Relaxed point defects in As4Se3 (Pnma)

Each is one defect in a periodic cell, named by the atoms that it adds and removes. Nearby atoms may have rearranged, and its site needn't be the most stable one. Unless it was free, the lattice is the bulk crystal's, which may come from another functional.

One As vacancy (As47Se36, net moment 1 μB), relaxed in r2SCAN+rVV10:
83
Lattice="9.4779 -7.9801 0 9.4779 -15.9602 10.499 -18.9558 0 -10.499" pbc="T T T"
As -10.576 -7.136 -8.267
As -10.571 -4.671 -8.275
As -15.427 -4.689 -7.735
As -5.993 -7.173 -7.577
Se -3.744 -9.945 -6.498
Se -7.695 -12.093 -6.256
As -13.826 -5.929 -6.304
As -4.378 -5.936 -6.153
Se -7.735 -7.747 -6.099
Se -7.739 -4.138 -6.083
As -10.878 -9.859 -5.983
As -10.892 -1.968 -5.978
As -7.699 -13.89 -4.679
As -7.733 -5.951 -4.524
Se -1.441 -11.745 -4.4
As -4.782 -9.915 -4.379
Se -10.942 -8.069 -4.402
Se -1.405 -8.137 -4.421
Se -5.361 -13.897 -4.176
Se -5.399 -5.94 -4.025
As -3.172 -8.675 -2.958
As -3.211 -3.151 -2.957
As -3.21 -16.666 -2.942
As -3.195 -11.162 -2.936
As 1.523 -11.172 -2.38
As -7.968 -8.898 -2.424
As 1.538 -8.685 -2.404
As -7.983 -11.383 -2.251
Se -0.67 -5.867 -1.269
Se -0.644 -13.962 -1.23
Se -6.166 -8.259 -1.037
Se 3.322 -8.123 -0.97
As -0.062 -17.997 -0.869
Se 3.297 -11.729 -0.93
As -0.053 -9.906 -0.945
As -0.084 -1.803 -0.894
Se -6.208 -15.923 -0.821
Se -6.185 -11.852 -0.802
As -3.004 -5.889 -0.753
As -2.98 -13.927 -0.732
As 3.352 -17.933 0.646
As -6.138 -17.839 0.604
As 3.333 -9.91 0.62
Se 0.384 -21.872 0.828
Se -2.969 -20.061 0.8
Se -2.972 -12.115 0.83
Se 6.47 -12.081 0.833
Se -2.996 -7.7 0.808
Se 6.5 -7.704 0.818
Se -3.006 -15.714 0.857
As 0.373 -13.946 0.895
As 0.358 -5.889 0.852
Se 1.032 -17.871 1.217
Se 1.004 -9.894 1.162
Se 1.02 -1.949 1.185
As -1.249 -15.16 2.327
As 8.245 -15.132 2.274
As -1.221 -12.671 2.304
As 8.235 -12.642 2.293
As 3.521 -7.178 2.785
As 3.481 -20.655 2.932
As 3.483 -15.109 2.85
As 3.497 -12.621 2.863
Se 5.715 -17.853 3.995
Se 5.75 -9.9 3.989
Se 1.726 -15.66 4.325
Se 11.245 -15.705 4.265
As 5.095 -13.881 4.28
Se 1.745 -12.061 4.338
As 8.049 -17.902 4.502
As 11.218 -21.844 5.904
Se 8.006 -19.706 6.066
As 14.18 -17.928 6.103
As 4.687 -17.838 6.117
Se 8.08 -16.098 6.074
Se 8.106 -11.678 6.067
Se 4.073 -13.886 6.406
As 15.801 -19.154 7.525
As 6.311 -16.621 7.544
As 10.961 -18.865 8.033
As 10.944 -16.382 8.232
Se 12.775 -19.515 9.4
As 15.846 -21.868 9.795

One interstitial H atom (As32HSe24, charge +1), loosely relaxed in r2SCAN+rVV10:
57
Lattice="-9.4779 -7.9801 0 9.4779 -7.9801 0 0 -7.9801 10.499" pbc="T T T"
As -6.407 -9.78 0.627
Se -2.903 -12.113 0.749
As 3.175 -9.978 0.736
Se -3.248 -7.759 0.81
As 0.16 -6.053 0.875
Se -3.154 -4.143 0.864
Se 6.239 -7.717 1.016
Se 0.586 -1.68 0.954
As 0.409 -14.988 1.059
Se 0.842 -9.898 1.244
H -0.147 -12.725 1.601
As -1.479 -7.254 2.3
As -1.406 -4.761 2.324
As -1.392 -12.627 2.502
As -1.533 -15.146 2.563
As 3.448 -15.18 2.92
As -6.011 -12.672 2.916
As 3.336 -12.69 2.93
As 3.241 -7.177 2.873
Se 5.669 -9.966 4.001
Se -3.905 -9.994 4.054
Se 1.659 -15.84 4.325
Se -7.773 -11.988 4.327
Se 1.398 -7.594 4.281
As -4.581 -14.075 4.381
As 4.943 -13.873 4.411
Se 1.506 -12.223 4.35
As -1.499 -18.058 4.633
As -1.577 -9.867 4.606
As 1.5 -14.04 5.904
As 1.505 -5.817 5.878
As 4.567 -9.914 6.086
Se -1.698 -8.039 6.133
Se -1.466 -16.28 6.23
Se 7.817 -11.893 6.181
Se -1.525 -11.63 6.236
As -4.979 -9.988 6.161
Se -5.656 -13.981 6.477
Se 3.82 -13.971 6.492
As -3.316 -16.747 7.611
As 6.022 -16.623 7.594
As 6.031 -11.255 7.582
As -3.362 -11.14 7.646
As 1.416 -8.96 7.828
As 1.355 -19.202 8.213
As 1.431 -16.708 8.175
As 1.416 -11.424 8.179
Se -0.877 -13.989 9.253
As -0.32 -10.036 9.269
Se -6.399 -16.174 9.356
Se -0.519 -22.317 9.493
As -0.209 -17.882 9.628
Se 3.206 -16.17 9.645
Se 3.107 -19.783 9.684
As 6.578 -14.05 9.827
As -3.209 -13.911 9.766
Se 3.048 -11.784 9.869

One interstitial H atom (As32HSe24, charge -1), loosely relaxed in r2SCAN+rVV10:
57
Lattice="-9.4779 -7.9801 0 9.4779 -7.9801 0 0 -7.9801 10.499" pbc="T T T"
Se 6.65 -7.943 0.575
Se -3.074 -12.278 0.723
As -6.353 -9.992 0.685
As 3.165 -9.826 0.769
Se -3.346 -7.761 0.831
As 0.355 -13.913 1.038
Se -3.073 -4.158 0.998
As 0.154 -6.207 1.061
Se 0.773 -2.096 1.118
Se 0.822 -9.983 1.197
H 4.738 -6.431 1.84
As -1.308 -15.291 2.262
As -1.446 -12.802 2.348
As -1.573 -7.366 2.422
As -1.378 -4.875 2.498
As 3.54 -6.927 2.681
As 3.371 -15.27 2.923
As 3.431 -12.768 2.893
As -6.077 -12.467 3.013
Se -3.775 -9.98 4.031
Se 5.564 -9.918 4.011
Se 1.658 -12.162 4.333
Se 0.893 -7.541 4.275
Se 1.594 -15.772 4.401
As 4.988 -14.038 4.355
Se -7.911 -11.903 4.394
As -4.607 -13.843 4.476
As -1.586 -17.912 4.584
As -1.463 -9.853 4.693
As 1.233 -5.868 5.826
As 1.603 -13.939 5.938
Se -1.585 -16.063 6.104
Se -1.453 -11.788 6.128
As -4.936 -10.208 6.078
As 4.516 -9.843 6.123
Se 7.869 -11.681 6.219
Se -1.701 -8.175 6.377
Se -5.891 -14.119 6.463
Se 3.945 -13.999 6.469
As -3.325 -11.442 7.526
As -3.379 -16.561 7.555
As 6.07 -11.081 7.624
As -3.499 -8.972 7.684
As 1.394 -8.846 8.047
As 1.56 -19.092 8.127
As 1.477 -11.349 8.126
As 1.432 -16.605 8.192
Se -0.46 -21.877 9.325
Se -0.833 -14.005 9.404
As -0.147 -17.966 9.542
As -0.203 -10.121 9.468
Se 3.313 -19.571 9.637
Se -6.363 -16.208 9.552
As 6.65 -14.03 9.606
Se 3.108 -15.978 9.727
Se 3.206 -11.846 9.665
As -3.184 -13.887 9.842

One interstitial H atom (As32HSe24, atomic moments summing to 0.5 μB), loosely relaxed in r2SCAN+rVV10:
57
Lattice="-9.4779 -7.9801 0 9.4779 -7.9801 0 0 -7.9801 10.499" pbc="T T T"
As -6.304 -10.03 0.623
As 3.212 -10.006 0.712
As 0.468 -14.661 0.815
Se -3.209 -7.804 0.83
Se -3.279 -12.142 0.867
Se 6.382 -7.743 0.941
As 0.153 -6.022 0.928
Se -3.19 -4.204 0.9
Se 0.835 -2.127 1.133
Se 0.889 -9.902 1.242
H -0.468 -12.324 1.66
As -1.464 -7.285 2.331
As -1.336 -15.066 2.392
As -1.446 -4.791 2.376
As -1.678 -12.572 2.574
As 3.393 -15.252 2.899
As 3.242 -12.761 2.854
As -6.14 -12.658 2.907
As 3.302 -7.175 2.851
Se 5.604 -9.939 4.029
Se -3.935 -9.953 4.11
Se 1.642 -15.899 4.345
As -4.542 -13.968 4.288
As 4.89 -13.885 4.336
Se 1.421 -12.301 4.285
Se 1.546 -7.718 4.331
Se -7.868 -12.105 4.415
As -1.537 -17.939 4.565
As -1.591 -9.946 4.616
As 1.484 -14.077 5.887
As 1.593 -5.957 5.951
Se 7.909 -11.82 6.077
As 4.556 -10.007 6.142
Se -1.589 -8.094 6.131
Se -1.549 -16.211 6.217
As -4.959 -9.892 6.236
Se -1.605 -11.7 6.252
Se -5.534 -13.98 6.426
Se 3.811 -13.939 6.436
As 6.138 -11.316 7.548
As -3.335 -16.8 7.642
As 6.134 -16.586 7.622
As -3.367 -11.102 7.7
As 1.38 -8.83 8.046
As 1.421 -11.328 8.073
As 1.357 -19.183 8.185
As 1.453 -16.692 8.172
Se -0.846 -13.964 9.291
Se -0.682 -21.883 9.376
Se -6.324 -16.245 9.502
As -0.19 -10.096 9.505
As -0.175 -17.876 9.634
Se 3.25 -16.196 9.622
Se 3.195 -11.841 9.555
Se 3.099 -19.8 9.652
As -3.182 -13.956 9.784
As 6.441 -13.974 9.812
